Relaxed structures from a DFT study of Hf on Si's site next to interstitial O in SiO2 (P3221)

They can include metastable forms, forms that only their symmetry keeps from distorting, and reference structures, such as a clean host or a free molecule. Many lattices were held, and may come from another functional. Learned potentials proposed many of the starting structures, and made any amorphous part.

A supercell with the defect (1 Hf, 49 O and 23 Si atoms), relaxed in r2SCAN:
73
Lattice="0 -8.5203 -5.416 0 8.5203 -5.416 9.8384 0 -5.416" pbc="T T T"
O 8.012 0.475 -13.951
O 8.508 2.941 -13.413
O 6.065 -1.099 -13.11
Si 7.154 0.011 -12.652
Hf 9.617 4.321 -12.662
Si 9.656 -4.267 -12.626
O 8.731 -3.12 -11.983
O 6.301 1.212 -12.01
O 8.184 -0.577 -11.552
O 8.18 5.512 -11.62
O 3.2 -0.619 -11.404
O 5.807 3.709 -11.415
Si 8.714 -1.947 -10.878
Si 3.722 -2.006 -10.781
Si 6.261 2.284 -10.807
Si 8.521 6.758 -10.547
O 7.703 -6.13 -10.424
O 7.74 2.415 -10.175
O 2.732 2.486 -10.239
O 5.181 -1.79 -10.134
O 7.69 -2.416 -9.73
O 0.263 1.663 -9.701
O 5.216 1.812 -9.67
O 2.707 -2.487 -9.625
O 7.692 6.208 -9.284
Si 8.579 -6.667 -9.175
Si 3.734 2.022 -9.062
Si 6.257 -2.258 -9.026
Si 1.261 -2.226 -8.977
Si 8.717 1.937 -8.971
Si 6.13 6.337 -8.889
O 3.193 0.635 -8.452
O 5.863 -3.697 -8.405
O 5.585 4.918 -8.373
O 0.759 -3.615 -8.347
O 8.176 0.588 -8.273
O 3.756 3.125 -7.878
O 8.728 3.126 -7.883
O 3.96 -5.403 -7.805
O 6.295 -1.178 -7.821
O 1.348 -1.103 -7.814
O 8.967 -2.279 -7.284
Si 4.909 -4.241 -7.219
Si 2.321 0.05 -7.228
Si 7.152 0.016 -7.163
Si 4.672 4.267 -7.207
O 4.003 -3.026 -6.676
O 6.112 1.168 -6.702
O 1.352 -7.417 -6.625
O 1.419 1.19 -6.526
O 3.744 5.397 -6.535
O 0.738 -4.925 -6.062
O 3.362 -0.533 -6.138
O 5.622 3.652 -6.053
O 7.939 -0.425 -5.801
O 0.836 3.651 -5.769
Si 3.905 -1.912 -5.515
Si 6.173 2.245 -5.496
Si 1.268 -6.312 -5.441
Si 1.364 2.223 -5.271
O 0.349 -1.705 -4.85
O 5.333 -1.685 -4.79
O 2.839 2.43 -4.67
O 0.237 6.806 -4.729
O 2.883 -2.42 -4.394
O 5.311 1.744 -4.223
O 0.354 1.64 -4.143
Si 1.422 -2.249 -3.758
Si 3.875 1.975 -3.528
O 1.015 -3.711 -3.233
O 3.379 0.598 -2.87
O 1.496 -1.177 -2.544
Si 2.342 -0.027 -1.804

A supercell with the defect (1 Hf, 49 O and 23 Si atoms), relaxed in HSE06:
73
Lattice="0 -8.5203 -5.416 0 8.5203 -5.416 9.8384 0 -5.416" pbc="T T T"
O 8.005 0.479 -13.959
O 8.535 2.933 -13.421
O 6.067 -1.093 -13.108
Si 7.16 0.01 -12.656
Hf 9.623 4.316 -12.671
Si 9.661 -4.266 -12.627
O 8.742 -3.127 -11.973
O 6.315 1.206 -12.003
O 8.199 -0.583 -11.576
O 8.226 5.517 -11.6
O 3.206 -0.633 -11.412
O 5.815 3.697 -11.423
Si 8.712 -1.945 -10.884
Si 3.716 -2.014 -10.778
Si 6.257 2.277 -10.806
Si 8.519 6.762 -10.521
O 7.693 -6.127 -10.416
O 7.724 2.41 -10.159
O 2.718 2.487 -10.231
O 5.163 -1.794 -10.118
O 7.67 -2.4 -9.755
O 0.253 1.652 -9.723
O 5.199 1.811 -9.685
O 2.692 -2.487 -9.632
O 7.68 6.209 -9.276
Si 8.579 -6.67 -9.182
Si 3.727 2.027 -9.065
Si 1.26 -2.216 -8.97
Si 6.255 -2.25 -9.025
Si 8.713 1.942 -8.968
Si 6.121 6.341 -8.88
O 5.878 -3.684 -8.394
O 3.191 0.646 -8.446
O 5.582 4.926 -8.361
O 0.757 -3.602 -8.341
O 8.185 0.598 -8.259
O 3.76 3.132 -7.887
O 8.731 3.137 -7.891
O 3.974 -5.393 -7.815
O 6.298 -1.164 -7.832
O 1.363 -1.1 -7.809
O 8.894 -2.326 -7.321
Si 4.922 -4.24 -7.22
Si 7.161 0.013 -7.162
Si 2.332 0.051 -7.224
Si 4.674 4.264 -7.204
O 4.018 -3.031 -6.668
O 6.123 1.159 -6.694
O 1.366 -7.424 -6.624
O 1.43 1.179 -6.511
O 3.747 5.383 -6.52
O 0.741 -4.938 -6.076
O 3.379 -0.539 -6.15
O 5.625 3.64 -6.063
O 7.949 -0.438 -5.808
O 0.835 3.64 -5.781
Si 3.905 -1.915 -5.516
Si 6.171 2.24 -5.497
Si 1.266 -6.32 -5.448
Si 1.358 2.22 -5.269
O 0.335 -1.7 -4.836
O 5.321 -1.687 -4.776
O 2.823 2.431 -4.651
O 0.231 6.826 -4.708
O 2.866 -2.416 -4.414
O 0.34 1.643 -4.151
O 5.298 1.746 -4.235
Si 1.417 -2.241 -3.758
Si 3.873 1.982 -3.527
O 1.019 -3.698 -3.225
O 3.391 0.609 -2.858
O 1.509 -1.17 -2.55
Si 2.354 -0.029 -1.806

A supercell with the defect (1 Hf, 49 O and 23 Si atoms), relaxed in PBEsol:
73
Lattice="0 -8.5203 -5.416 0 8.5203 -5.416 9.8384 0 -5.416" pbc="T T T"
O 8.047 0.464 -13.931
O 8.495 2.956 -13.413
O 6.081 -1.121 -13.127
Si 9.647 -4.26 -12.622
Si 7.155 0.002 -12.648
Hf 9.595 4.327 -12.641
O 8.705 -3.11 -11.987
O 6.279 1.215 -12.032
O 8.069 5.463 -11.699
O 8.15 -0.57 -11.495
O 3.198 -0.594 -11.387
O 5.806 3.724 -11.41
Si 8.711 -1.95 -10.854
Si 3.738 -1.997 -10.792
Si 6.267 2.285 -10.817
Si 8.553 6.742 -10.661
O 7.719 -6.13 -10.435
O 5.221 -1.776 -10.173
O 7.764 2.43 -10.204
O 2.754 2.51 -10.244
O 7.735 -2.448 -9.652
O 0.286 1.663 -9.681
O 5.24 1.798 -9.659
O 2.739 -2.506 -9.619
O 7.744 6.207 -9.342
Si 8.588 -6.669 -9.17
Si 3.749 2.023 -9.058
Si 6.254 -2.265 -9.021
Si 1.27 -2.24 -8.993
Si 8.715 1.936 -8.975
Si 6.182 6.323 -8.926
O 3.2 0.623 -8.46
O 5.814 -3.709 -8.425
O 0.764 -3.637 -8.359
O 5.636 4.892 -8.398
O 8.155 0.576 -8.297
O 3.766 3.127 -7.865
O 8.71 3.119 -7.867
O 3.93 -5.438 -7.777
O 6.267 -1.183 -7.809
O 1.341 -1.116 -7.818
Si 4.877 -4.251 -7.214
Si 2.318 0.04 -7.232
Si 7.123 0.033 -7.165
Si 4.699 4.281 -7.219
O 9.051 -2.2 -7.11
O 3.947 -3.046 -6.665
O 6.079 1.202 -6.727
O 1.345 -7.388 -6.637
O 3.751 5.427 -6.576
O 1.399 1.183 -6.538
O 3.356 -0.531 -6.122
O 0.735 -4.893 -6.037
O 5.633 3.689 -6.026
O 7.9 -0.392 -5.787
O 0.821 3.644 -5.777
Si 3.899 -1.92 -5.498
Si 6.175 2.259 -5.493
Si 1.277 -6.292 -5.433
Si 1.364 2.211 -5.274
O 0.369 -1.69 -4.867
O 5.354 -1.697 -4.818
O 0.266 6.786 -4.765
O 2.852 2.44 -4.69
O 2.899 -2.412 -4.334
O 5.325 1.738 -4.209
O 0.366 1.626 -4.125
Si 1.411 -2.243 -3.74
Si 3.871 1.959 -3.531
O 0.978 -3.709 -3.223
O 3.361 0.561 -2.905
O 1.439 -1.179 -2.503
Si 2.328 -0.022 -1.799

A supercell with the defect (1 Hf, 49 O and 23 Si atoms), relaxed in RPBE:
73
Lattice="0 -8.5203 -5.416 0 8.5203 -5.416 9.8384 0 -5.416" pbc="T T T"
O 8.056 0.452 -13.925
O 8.477 2.946 -13.391
O 6.075 -1.132 -13.12
Si 9.642 -4.261 -12.624
Si 7.15 0 -12.64
Hf 9.61 4.318 -12.643
O 8.694 -3.103 -11.997
O 6.258 1.216 -12.036
O 8.062 5.452 -11.691
O 8.146 -0.556 -11.472
O 3.196 -0.58 -11.372
O 5.766 3.73 -11.401
Si 8.713 -1.95 -10.851
Si 3.742 -1.994 -10.794
Si 6.259 2.291 -10.817
Si 8.561 6.74 -10.663
O 7.738 -6.115 -10.433
O 2.774 2.515 -10.257
O 5.237 -1.765 -10.192
O 7.769 2.453 -10.225
O 0.305 1.665 -9.658
O 2.758 -2.518 -9.607
O 7.744 -2.469 -9.644
O 5.256 1.783 -9.639
O 7.756 6.199 -9.335
Si 8.595 -6.672 -9.158
Si 3.753 2.014 -9.055
Si 6.253 -2.269 -9.025
Si 1.278 -2.249 -8.991
Si 8.71 1.94 -8.985
Si 6.186 6.316 -8.929
O 3.197 0.606 -8.469
O 0.77 -3.656 -8.368
O 5.799 -3.717 -8.433
O 5.637 4.874 -8.414
O 8.146 0.569 -8.319
O 3.754 3.116 -7.851
O 8.693 3.117 -7.863
O 3.883 -5.426 -7.782
O 6.249 -1.179 -7.81
O 1.329 -1.129 -7.805
Si 4.845 -4.244 -7.219
Si 2.304 0.043 -7.231
Si 7.118 0.037 -7.169
Si 4.696 4.28 -7.22
O 9.054 -2.201 -7.121
O 3.92 -3.022 -6.683
O 6.075 1.211 -6.721
O 1.327 -7.387 -6.64
O 1.366 1.198 -6.564
O 3.738 5.433 -6.589
O 3.342 -0.502 -6.098
O 0.736 -4.882 -6.03
O 5.641 3.709 -6.017
O 7.913 -0.385 -5.793
O 0.845 3.67 -5.755
Si 3.899 -1.904 -5.499
Si 6.186 2.273 -5.483
Si 1.283 -6.288 -5.43
Si 1.366 2.215 -5.28
O 0.382 -1.687 -4.875
O 5.366 -1.687 -4.829
O 0.282 6.793 -4.773
O 2.872 2.422 -4.722
O 2.921 -2.42 -4.323
O 5.345 1.747 -4.187
O 0.373 1.624 -4.124
Si 1.422 -2.252 -3.744
Si 3.872 1.958 -3.534
O 0.997 -3.73 -3.243
O 3.367 0.552 -2.907
O 1.438 -1.188 -2.5
Si 2.324 -0.022 -1.796
